Crystal record: Mn3Al5 (P4/mmm)

Mn3Al5 was modelled from Fe3Al5 (P4/mmm; itself a constructed crystal) by replacing Fe by Mn.

We optimised the atoms and lattice with plane-wave PBEsol in GPAW, keeping the symmetry. We then ran r2SCAN+SOC (VASP) on the result. For comparison we relaxed it with the machine-learned potential PET-OMat-S.

Computing times, on virtual CPUs of a shared Intel Xeon server
Method | k-points | One run
PBEsol (GPAW) | 13×13×3 | 2.2 min on 8 CPUs
r2SCAN+SOC (VASP) | 13×13×3 | not given
rMS-RPBEl (VASP) | 13×13×3 | not given
RPA@PBEsol (VASP) | n/a | not given
PET-OMat-S | n/a | under 1 s on 1 CPU
PBEsol+DMFT (w2dynamics) | 16×16×4 | not given
One run is the wall time to compute the 8-atom cell from scratch, at fixed geometry with those k-points, plus any analysis of its bands, orbitals and charges, which differs between methods. The RPA's time for a cell covers about twenty starts of its program, on the primitive cell and several k-meshes, which count as one run. DMFT's k-points and times are for primitive cells, which can have fewer atoms, and one run covers its bands and all the iterations of its loop.

A machine-learned potential finds that this structure, once disturbed, distorts and gains at least 9 meV per atom. The formation energy's elemental references include antiferromagnetic fcc Mn. The spins were started parallel, and another order may lie lower.

data_Mn3Al5
_symmetry_space_group_name_H-M 'P4/mmm'
_symmetry_Int_Tables_number 123
_cell_length_a 3.001
_cell_length_b 3.001
_cell_length_c 11.465
_cell_angle_alpha 90
_cell_angle_beta 90
_cell_angle_gamma 90
loop_
_atom_site_label
_atom_site_fract_x
_atom_site_fract_y
_atom_site_fract_z
Al1 0 0 0.5
Al2 0 0 0.2618
Al3 0.5 0.5 0.1148
Mn1 0 0 0
Mn2 0.5 0.5 0.3763

At 0 K, PBEsol in the program VASP finds no imaginary vibration at the zone centre, though PET-OMat-S finds it unstable against strain. The RPA's numerical error is about 5 meV per atom in a crystal with a clear gap and 15 in one without (40 in a magnetic metal), or at times three times that, so it doesn't resolve smaller differences. Its formation energies count from magnetic elements whose own energies can be 0.1 to 0.2 eV per atom off. In RPA@PBEsol (VASP), at the PBEsol geometry and so with some strain energy, this crystal's formation energy from the elements is −0.213 eV/atom.

Method | Formation energy (eV/atom) | Spin moment per atom (μB) | Volume per atom (Å³) | Bulk modulus (GPa)
PBEsol | −0.214 | 0.47 | 12.90 | 152
r2SCAN+SOC | n/a | 0.89 | n/a | n/a
PET-OMat-S | −0.234 | n/a | 13.21 | n/a

It has no band gap in PBEsol, and the states at the Fermi level are mainly Mn d. r2SCAN in the program VASP has no result, as it relaxes the crystal to another structure. r2SCAN in the program GPAW has no result, as it relaxes the crystal to another structure. Dynamical mean-field theory (PBEsol+DMFT in w2dynamics; U = 6 eV and J = 0.76 eV on Mn d) describes the paramagnet at 600 K. Such results depend on U and J. The paramagnet is a metal whose quasiparticles are damped, so its mass enhancement is rough. It has a mass enhancement of 2.6 and unscreened d moments of up to 1.4 μB.